Relaxed structures: C2/m As2Te3(001) on R-3m Bi2Te2Se(0001)

4 cells of As2Te3(001) on 7 of Bi2Te2Se(0001), with [110] along [10-10]; the film is strained by −0.8% and −3.9% in the plane and +2.8% along its normal. The learned potential PET-MAD placed the film on the substrate, for up to three pairs of terminations. DFT then relaxed up to 6 Å on each side of the interface, with the rest of the substrate held and the rest of the film rigid, and the same atoms of each slab alone.

The interface (48 As, 42 Bi, 21 Se and 114 Te atoms), relaxed in r2SCAN+rVV10:
225
Lattice="0 7.4588 0 -15.0721 -3.7294 0 0 0 76.8" pbc="T T F"
Te -15.064 -3.725 8.5
Te -12.911 0.005 8.5
Te -8.604 0.005 8.5
Te -4.298 0.005 8.5
Te -10.757 3.734 8.5
Te -6.451 3.734 8.5
Te -2.145 3.734 8.5
Bi -12.913 -2.481 10.255
Bi -15.066 1.248 10.255
Bi -10.76 1.248 10.255
Bi -6.453 1.248 10.255
Bi -2.147 1.248 10.255
Bi -8.606 4.977 10.255
Bi -4.3 4.977 10.255
Se -15.068 -1.24 12.105
Se -10.761 -1.24 12.105
Se -6.455 -1.24 12.105
Se -12.914 2.49 12.105
Se -8.608 2.49 12.105
Se -4.302 2.49 12.105
Se -2.148 6.219 12.105
Bi -12.919 0 13.942
Bi -8.613 0 13.942
Bi -4.306 0 13.942
Bi 0 0 13.942
Bi -10.766 3.729 13.942
Bi -6.46 3.729 13.942
Bi -2.153 3.729 13.942
Te -12.919 -2.486 15.701
Te -10.766 1.243 15.701
Te -6.46 1.243 15.701
Te -2.153 1.243 15.701
Te -8.613 4.972 15.701
Te -4.306 4.972 15.701
Te 0 4.973 15.701
Te -10.766 -1.243 18.805
Te -6.46 -1.243 18.805
Te -12.919 2.486 18.805
Te -8.613 2.486 18.805
Te -4.306 2.486 18.805
Te 0 2.486 18.805
Te -2.153 6.216 18.805
Bi -12.919 0 20.564
Bi -8.613 0 20.564
Bi -4.306 0 20.564
Bi 0 0 20.564
Bi -10.766 3.729 20.564
Bi -6.46 3.729 20.564
Bi -2.153 3.729 20.564
Se -12.919 -2.486 22.41
Se -10.766 1.243 22.41
Se -6.46 1.243 22.41
Se -2.153 1.243 22.41
Se -8.613 4.972 22.41
Se -4.306 4.972 22.41
Se 0 4.973 22.41
Bi -10.766 -1.243 24.257
Bi -6.46 -1.243 24.257
Bi -12.919 2.486 24.257
Bi -8.613 2.486 24.257
Bi -4.306 2.486 24.257
Bi 0 2.486 24.257
Bi -2.153 6.216 24.257
Te -12.919 0 26.016
Te -8.613 0 26.016
Te -4.306 0 26.016
Te 0 0 26.016
Te -10.766 3.729 26.016
Te -6.46 3.729 26.016
Te -2.153 3.729 26.016
Te -12.919 -2.486 29.12
Te -10.766 1.243 29.12
Te -6.46 1.243 29.12
Te -2.153 1.243 29.12
Te -8.613 4.972 29.12
Te -4.306 4.972 29.12
Te 0 4.972 29.12
Bi -10.766 -1.243 30.879
Bi -6.46 -1.243 30.879
Bi -12.919 2.486 30.879
Bi -8.613 2.486 30.879
Bi -4.306 2.486 30.879
Bi 0 2.486 30.879
Bi -2.153 6.216 30.879
Se -12.933 0.013 32.708
Se -8.608 -0.024 32.725
Se -4.301 -0.022 32.722
Se -0.016 0 32.711
Se -10.766 3.728 32.716
Se -6.454 3.719 32.737
Se -2.159 3.733 32.728
Bi -12.903 -2.458 34.539
Bi -10.77 1.225 34.547
Bi -6.435 1.201 34.558
Bi -2.129 1.237 34.56
Bi -8.602 4.979 34.583
Bi -4.312 4.963 34.615
Bi -0.02 4.974 34.585
Te -10.785 -1.26 36.335
Te -8.6 2.436 36.277
Te -4.309 2.442 36.33
Te -12.899 2.519 36.275
Te -0.003 2.477 36.331
Te -6.47 -1.269 36.373
Te -2.147 6.237 36.353
As -6.547 3.026 39.016
As -14.086 1.086 39.143
As -10.382 2.11 39.104
As -2.711 3.873 39.053
Te -13.427 -1.315 39.949
Te -9.683 -0.282 39.898
Te -5.938 0.632 39.865
Te -2.145 1.467 39.912
Te -8.701 3.614 40.532
Te -4.883 4.511 40.489
Te -1.171 5.371 40.629
Te -12.519 2.608 40.661
As -11.782 -0.006 41.913
As -8.019 0.977 41.89
As -4.252 1.876 41.883
As -0.48 2.757 41.907
Te -7.402 -1.4 43.046
Te -14.938 -3.325 43.109
Te -11.159 -2.374 43.089
Te -3.645 -0.486 43.067
Te -13.926 0.565 43.648
Te -2.612 3.371 43.64
Te -10.151 1.515 43.66
Te -6.373 2.457 43.654
As -13.312 -1.813 44.816
As -9.544 -0.881 44.816
As -5.776 0.051 44.816
As -2.008 0.984 44.816
Te -12.641 3.107 46.295
Te -8.873 4.04 46.295
Te -5.105 4.972 46.295
Te -1.337 5.904 46.295
Te -11.638 -0.467 46.804
Te -7.87 0.465 46.804
Te -4.102 1.398 46.804
Te -0.334 2.33 46.804
As -14.798 3.706 47.834
As -11.03 4.638 47.834
As -7.262 5.57 47.834
As -3.494 6.503 47.834
As -13.891 0.377 49.164
As -10.123 1.309 49.164
As -6.355 2.241 49.164
As -2.587 3.174 49.164
Te -13.28 -1.977 50.191
Te -9.512 -1.045 50.191
Te -5.744 -0.113 50.191
Te -1.976 0.82 50.191
Te -12.275 1.903 50.706
Te -8.507 2.835 50.706
Te -4.739 3.768 50.706
Te -0.971 4.7 50.706
As -11.606 -0.635 52.182
As -7.838 0.298 52.182
As -4.07 1.23 52.182
As -0.302 2.162 52.182
Te -14.741 3.46 53.299
Te -10.973 4.392 53.299
Te -7.205 5.325 53.299
Te -3.437 6.257 53.299
Te -13.734 -0.153 53.969
Te -9.966 0.779 53.969
Te -6.197 1.711 53.969
Te -2.429 2.644 53.969
As -13.103 -2.586 55.086
As -9.335 -1.654 55.086
As -5.567 -0.721 55.086
As -1.799 0.211 55.086
Te -12.433 2.335 56.566
Te -8.665 3.267 56.566
Te -4.897 4.199 56.566
Te -1.129 5.132 56.566
Te -11.43 -1.24 57.075
Te -7.662 -0.307 57.075
Te -3.894 0.625 57.075
Te -0.126 1.557 57.075
As -14.59 2.933 58.104
As -10.822 3.865 58.104
As -7.054 4.798 58.104
As -3.286 5.73 58.104
As -13.682 -0.396 59.435
As -9.914 0.536 59.435
As -6.146 1.468 59.435
As -2.378 2.401 59.435
Te -13.072 -2.75 60.462
Te -9.303 -1.818 60.462
Te -5.535 -0.885 60.462
Te -1.767 0.047 60.462
Te -12.067 1.13 60.977
Te -8.299 2.063 60.977
Te -4.531 2.995 60.977
Te -0.763 3.927 60.977
As -11.398 -1.407 62.453
As -7.63 -0.475 62.453
As -3.862 0.457 62.453
As -0.094 1.389 62.453
Te -14.533 2.703 63.587
Te -10.765 3.636 63.587
Te -6.997 4.568 63.587
Te -3.229 5.5 63.587
Te -13.523 -0.893 64.249
Te -9.755 0.039 64.249
Te -5.987 0.971 64.249
Te -2.219 1.904 64.249
As -12.901 4.165 65.384
As -9.133 5.098 65.384
As -5.365 6.03 65.384
As -1.597 6.962 65.384
Te -12.223 1.528 66.796
Te -8.455 2.461 66.796
Te -4.687 3.393 66.796
Te -0.919 4.326 66.796
Te -14.967 -2.963 67.392
Te -11.199 -2.03 67.392
Te -7.431 -1.098 67.392
Te -3.663 -0.166 67.392
As -14.37 2.124 68.272
As -10.602 3.056 68.272
As -6.834 3.989 68.272
As -3.066 4.921 68.272

The strained slab of C2/m As2Te3(001) alone (48 As and 72 Te atoms), relaxed in r2SCAN+rVV10:
120
Lattice="0 7.4588 0 -15.0721 -3.7294 0 0 0 43.2" pbc="T T F"
As -14.054 1.098 7.038
As -10.285 2.03 7.039
As -6.517 2.963 7.038
As -2.75 3.894 7.039
Te -13.45 -1.293 7.868
Te -9.682 -0.361 7.867
Te -5.914 0.571 7.867
Te -2.146 1.503 7.867
Te -12.431 2.578 8.552
Te -8.662 3.512 8.552
Te -4.895 4.445 8.552
Te -1.127 5.375 8.552
As -11.761 -0.033 9.859
As -7.993 0.9 9.857
As -4.225 1.833 9.857
As -0.457 2.764 9.858
Te -14.916 -3.334 11.041
Te -11.148 -2.403 11.042
Te -7.38 -1.469 11.041
Te -3.612 -0.536 11.041
Te -13.907 0.542 11.61
Te -10.139 1.475 11.61
Te -6.371 2.407 11.61
Te -2.603 3.339 11.61
As -13.29 -1.857 12.779
As -9.522 -0.925 12.779
As -5.754 0.008 12.779
As -1.986 0.94 12.779
Te -12.62 3.064 14.258
Te -8.852 3.996 14.258
Te -5.083 4.928 14.258
Te -1.315 5.861 14.258
Te -11.617 -0.511 14.767
Te -7.849 0.422 14.767
Te -4.081 1.354 14.767
Te -0.313 2.286 14.767
As -14.777 3.662 15.797
As -11.009 4.594 15.797
As -7.241 5.527 15.797
As -3.473 6.459 15.797
As -13.869 0.333 17.127
As -10.101 1.265 17.127
As -6.333 2.198 17.127
As -2.565 3.13 17.127
Te -13.258 -2.021 18.155
Te -9.49 -1.089 18.155
Te -5.722 -0.156 18.155
Te -1.954 0.776 18.155
Te -12.254 1.859 18.67
Te -8.486 2.792 18.67
Te -4.718 3.724 18.67
Te -0.95 4.657 18.67
As -11.585 -0.678 20.146
As -7.817 0.254 20.146
As -4.049 1.186 20.146
As -0.281 2.119 20.146
Te -14.72 3.416 21.263
Te -10.952 4.349 21.263
Te -7.184 5.281 21.263
Te -3.416 6.213 21.263
Te -13.712 -0.197 21.932
Te -9.944 0.735 21.932
Te -6.176 1.668 21.932
Te -2.408 2.6 21.932
As -13.082 -2.63 23.05
As -9.314 -1.697 23.05
As -5.546 -0.765 23.05
As -1.778 0.167 23.05
Te -12.411 2.291 24.529
Te -8.643 3.223 24.529
Te -4.875 4.156 24.529
Te -1.107 5.088 24.529
Te -11.409 -1.283 25.038
Te -7.641 -0.351 25.038
Te -3.873 0.581 25.038
Te -0.104 1.514 25.038
As -14.569 2.889 26.068
As -10.801 3.822 26.068
As -7.033 4.754 26.068
As -3.265 5.686 26.068
As -13.661 -0.44 27.398
As -9.893 0.492 27.398
As -6.125 1.425 27.398
As -2.357 2.357 27.398
Te -13.05 -2.794 28.425
Te -9.282 -1.861 28.425
Te -5.514 -0.929 28.425
Te -1.746 0.003 28.425
Te -12.046 1.087 28.941
Te -8.278 2.019 28.941
Te -4.51 2.951 28.941
Te -0.742 3.884 28.941
As -11.377 -1.451 30.417
As -7.609 -0.519 30.417
As -3.841 0.413 30.417
As -0.073 1.346 30.417
Te -14.512 2.66 31.55
Te -10.744 3.592 31.55
Te -6.976 4.524 31.55
Te -3.208 5.457 31.55
Te -13.502 -0.937 32.213
Te -9.734 -0.005 32.213
Te -5.966 0.928 32.213
Te -2.198 1.86 32.213
As -12.88 4.122 33.347
As -9.112 5.054 33.347
As -5.344 5.986 33.347
As -1.576 6.919 33.347
Te -12.202 1.485 34.759
Te -8.434 2.417 34.759
Te -4.666 3.35 34.759
Te -0.898 4.282 34.759
Te -14.946 -3.006 35.356
Te -11.178 -2.074 35.356
Te -7.41 -1.141 35.356
Te -3.642 -0.209 35.356
As -14.349 2.081 36.235
As -10.581 3.013 36.235
As -6.813 3.945 36.235
As -3.045 4.878 36.235
